Relaxed structures: Pm-3m HoHg(110) on P-3m1 Ba3MgNb2O9(11-20)

4 cells of HoHg(110) on 1 of Ba3MgNb2O9(11-20), with [001] along [0001]; the film is strained by −3.4% and −3.6% in the plane and +3.0% along its normal. The learned potential PET-MAD placed the film on the substrate, for up to three pairs of terminations. DFT then relaxed up to 6 Å on each side of the interface, with the rest of the substrate held and the rest of the film rigid, and the same atoms of each slab alone.

The interface (21 Ba, 20 Hg, 20 Ho, 7 Mg, 14 Nb and 63 O atoms), relaxed in r2SCAN+rVV10:
145
Lattice="7.0718 0 0 0 9.9798 0 0 0 46.08" pbc="T T F"
O 4.806 4.136 6.547
O 2.356 5.951 6.626
O 0.17 2.381 6.834
Ba 2.38 3.408 7.555
Nb 5.79 3.184 7.723
O 4.673 1.572 7.82
O 2.204 8.438 7.836
Ba 4.766 6.402 7.883
Ba 0.015 0.077 8.03
O 0.069 5.145 7.956
Nb 1.397 6.604 8.01
Mg 3.486 9.957 8.202
O 2.245 0.911 9.342
O 4.799 4.097 9.281
O 7.027 7.564 9.256
O 4.769 9.073 9.342
O 2.428 5.938 9.39
O 6.997 2.426 9.498
Nb 1.239 1.742 10.788
Ba 4.705 1.726 10.792
O 2.304 3.313 10.804
Mg 3.589 4.96 10.785
Ba 7.038 4.958 10.753
O 4.804 6.685 10.812
Nb 5.828 8.313 10.798
O 0.001 9.942 10.804
Ba 2.358 8.35 10.882
O 2.307 0.854 12.202
O 0 2.495 12.241
O 0 7.485 12.241
O 4.765 9.126 12.202
O 4.765 4.136 12.28
O 2.307 5.844 12.28
Ba 0 0 13.681
Mg 3.536 0 13.681
O 4.765 1.708 13.681
Ba 2.356 3.327 13.681
Nb 5.804 3.327 13.681
O 0 4.99 13.681
Nb 1.267 6.653 13.681
Ba 4.716 6.653 13.681
O 2.307 8.271 13.681
O 0 2.495 15.122
O 4.765 4.136 15.083
O 2.307 5.844 15.083
O 0 7.485 15.122
O 2.307 0.854 15.161
O 4.765 9.126 15.161
O 0 0 16.562
Nb 1.267 1.663 16.562
Ba 4.716 1.663 16.562
O 2.307 3.282 16.562
Ba 0 4.99 16.562
Mg 3.536 4.99 16.562
O 4.765 6.698 16.562
Ba 2.356 8.316 16.562
Nb 5.804 8.316 16.562
O 2.307 0.854 17.964
O 0 2.495 18.003
O 4.765 4.136 18.042
O 2.307 5.844 18.042
O 0 7.485 18.003
O 4.765 9.126 17.964
Ba 0 0 19.443
Mg 3.536 0 19.443
O 4.765 1.708 19.443
Ba 2.356 3.327 19.443
Nb 5.804 3.327 19.443
O 0 4.99 19.443
Nb 1.267 6.653 19.443
Ba 4.716 6.653 19.443
O 2.307 8.271 19.443
O 4.765 4.136 20.845
O 2.307 5.844 20.845
O 2.307 0.854 20.923
O 0 2.495 20.884
O 0 7.485 20.884
O 4.765 9.126 20.923
Nb 1.254 1.689 22.316
Ba 4.699 1.694 22.336
O 2.311 3.294 22.314
Ba 0.013 4.974 22.3
Mg 3.556 4.96 22.306
O 4.778 6.693 22.342
Ba 2.384 8.339 22.259
Nb 5.841 8.336 22.286
O 0.02 9.948 22.319
O 2.293 0.901 23.77
O 7.057 2.452 23.765
O 4.776 4.069 23.826
O 0.005 7.455 23.838
O 4.816 9.141 23.779
O 2.377 5.753 23.853
Ba 4.753 6.66 25.02
O 2.315 8.312 25.025
Ba 0.013 0.012 25.1
Nb 1.338 6.692 25.138
Mg 3.49 9.977 25.118
Nb 5.926 3.385 25.233
O 0.083 4.93 25.188
Ba 2.372 3.382 25.263
O 4.615 1.684 25.441
O 4.84 4.254 26.61
O 6.881 2.189 26.691
O 2.416 6.13 26.753
Ho 4.73 1.856 27.648
Hg 6.055 8.559 28.102
Ho 4.369 5.73 28.169
Hg 3.078 9.215 28.2
Ho 0.87 1.219 28.399
Ho 1.106 6.527 28.464
Hg 2.57 3.552 28.89
Hg 6.631 3.934 28.989
Ho 4.674 9.009 30.847
Hg 2.743 1.342 31
Hg 3.066 6.377 30.975
Hg 6.227 6.431 30.997
Ho 4.628 3.704 31.145
Ho 1.149 8.75 31.111
Hg 6.53 1.368 31.154
Ho 1.117 4.04 31.355
Ho 1.12 1.352 33.783
Ho 4.656 1.352 33.783
Hg 2.888 3.847 33.783
Hg 6.424 3.847 33.783
Ho 1.12 6.342 33.783
Ho 4.656 6.342 33.783
Hg 2.888 8.837 33.783
Hg 6.424 8.837 33.783
Ho 1.125 3.84 36.408
Ho 4.662 3.84 36.408
Ho 1.125 8.83 36.408
Ho 4.662 8.83 36.408
Hg 2.893 1.343 36.708
Hg 6.429 1.343 36.708
Hg 2.893 6.333 36.708
Hg 6.429 6.333 36.708
Hg 2.888 3.836 39.072
Hg 6.424 3.836 39.072
Hg 2.888 8.826 39.072
Hg 6.424 8.826 39.072
Ho 1.121 1.341 39.351
Ho 4.657 1.341 39.351
Ho 1.121 6.33 39.351
Ho 4.657 6.33 39.351

The slab of P-3m1 Ba3MgNb2O9(11-20) alone (21 Ba, 7 Mg, 14 Nb and 63 O atoms), relaxed in r2SCAN+rVV10:
105
Lattice="7.0718 0 0 0 9.9798 0 0 0 33.6" pbc="T T F"
O 4.806 4.136 6.784
O 2.356 5.951 6.863
O 0.17 2.381 7.071
Ba 2.38 3.408 7.792
Nb 5.79 3.184 7.959
O 4.673 1.572 8.056
Ba 4.766 6.402 8.119
O 2.204 8.438 8.073
O 0.069 5.145 8.193
Nb 1.397 6.604 8.247
Ba 0.015 0.077 8.266
Mg 3.486 9.957 8.439
O 4.799 4.097 9.518
O 7.027 7.564 9.492
O 2.245 0.911 9.579
O 2.428 5.938 9.627
O 4.769 9.073 9.579
O 6.997 2.426 9.735
Nb 1.239 1.742 11.025
Ba 4.705 1.726 11.028
O 2.304 3.313 11.04
Mg 3.589 4.96 11.022
Ba 7.038 4.958 10.99
O 4.804 6.685 11.049
Nb 5.828 8.313 11.035
O 0.001 9.942 11.041
Ba 2.358 8.35 11.118
O 2.307 0.854 12.439
O 4.765 9.126 12.439
O 0 2.495 12.478
O 4.765 4.136 12.517
O 2.307 5.844 12.517
O 0 7.485 12.478
Ba 0 0 13.918
Mg 3.536 0 13.918
O 4.765 1.708 13.918
Ba 2.356 3.327 13.918
Nb 5.804 3.327 13.918
O 0 4.99 13.918
Nb 1.267 6.653 13.918
Ba 4.716 6.653 13.918
O 2.307 8.271 13.918
O 4.765 4.136 15.319
O 2.307 5.844 15.319
O 2.307 0.854 15.398
O 0 2.495 15.358
O 0 7.485 15.358
O 4.765 9.126 15.398
O 0 0 16.799
Nb 1.267 1.663 16.799
Ba 4.716 1.663 16.799
O 2.307 3.282 16.799
Ba 0 4.99 16.799
Mg 3.536 4.99 16.799
O 4.765 6.698 16.799
Ba 2.356 8.316 16.799
Nb 5.804 8.316 16.799
O 2.307 0.854 18.2
O 0 2.495 18.239
O 0 7.485 18.239
O 4.765 9.126 18.2
O 4.765 4.136 18.278
O 2.307 5.844 18.278
Ba 0 0 19.68
Mg 3.536 0 19.68
O 4.765 1.708 19.68
Ba 2.356 3.327 19.68
Nb 5.804 3.327 19.68
O 0 4.99 19.68
Nb 1.267 6.653 19.68
Ba 4.716 6.653 19.68
O 2.307 8.271 19.68
O 0 2.495 21.12
O 4.765 4.136 21.081
O 2.307 5.844 21.081
O 0 7.485 21.12
O 2.307 0.854 21.159
O 4.765 9.126 21.159
Ba 2.358 8.35 22.479
Nb 1.239 1.737 22.568
Ba 4.706 1.727 22.568
O 2.302 3.313 22.566
Mg 3.592 4.957 22.568
Ba 7.04 4.957 22.607
O 4.807 6.683 22.55
Nb 5.831 8.309 22.553
O 0 9.944 22.555
O 6.998 2.429 23.861
O 2.243 0.907 24.018
O 2.435 5.95 23.956
O 4.766 9.071 24.015
O 4.798 4.101 24.077
O 7.041 7.562 24.087
Mg 3.48 9.952 25.157
Ba 0 0.066 25.337
Nb 1.409 6.601 25.346
O 0.081 5.142 25.398
Ba 4.772 6.406 25.449
O 4.661 1.57 25.538
O 2.19 8.443 25.535
Nb 5.784 3.177 25.642
Ba 2.367 3.396 25.764
O 0.16 2.377 26.529
O 2.383 5.94 26.715
O 4.82 4.14 26.82

The strained slab of Pm-3m HoHg(110) alone (20 Hg and 20 Ho atoms), relaxed in r2SCAN+rVV10:
40
Lattice="7.0718 0 0 0 9.9798 0 0 0 25.6" pbc="T T F"
Ho 4.707 1.281 7.428
Ho 1.17 1.454 7.431
Ho 1.171 6.271 7.426
Ho 4.707 6.444 7.431
Hg 3.049 3.862 7.592
Hg 6.364 3.863 7.593
Hg 2.828 8.853 7.592
Hg 6.586 8.852 7.592
Hg 2.941 1.369 10.003
Hg 6.474 1.366 10.004
Hg 2.937 6.356 10.002
Hg 6.477 6.359 10.003
Ho 1.17 3.862 10.159
Ho 4.708 3.864 10.185
Ho 1.172 8.854 10.185
Ho 4.706 8.852 10.16
Ho 1.171 1.369 12.78
Ho 4.707 1.369 12.78
Hg 2.939 3.864 12.78
Hg 6.475 3.864 12.78
Ho 1.171 6.359 12.78
Ho 4.707 6.359 12.78
Hg 2.939 8.854 12.78
Hg 6.475 8.854 12.78
Ho 1.176 3.857 15.405
Ho 4.712 3.857 15.405
Ho 1.176 8.847 15.405
Ho 4.712 8.847 15.405
Hg 2.944 1.361 15.704
Hg 6.48 1.361 15.704
Hg 2.944 6.351 15.704
Hg 6.48 6.351 15.704
Hg 2.939 3.853 18.069
Hg 6.475 3.853 18.069
Hg 2.939 8.843 18.069
Hg 6.475 8.843 18.069
Ho 1.172 1.358 18.348
Ho 4.708 1.358 18.348
Ho 1.172 6.348 18.348
Ho 4.708 6.348 18.348
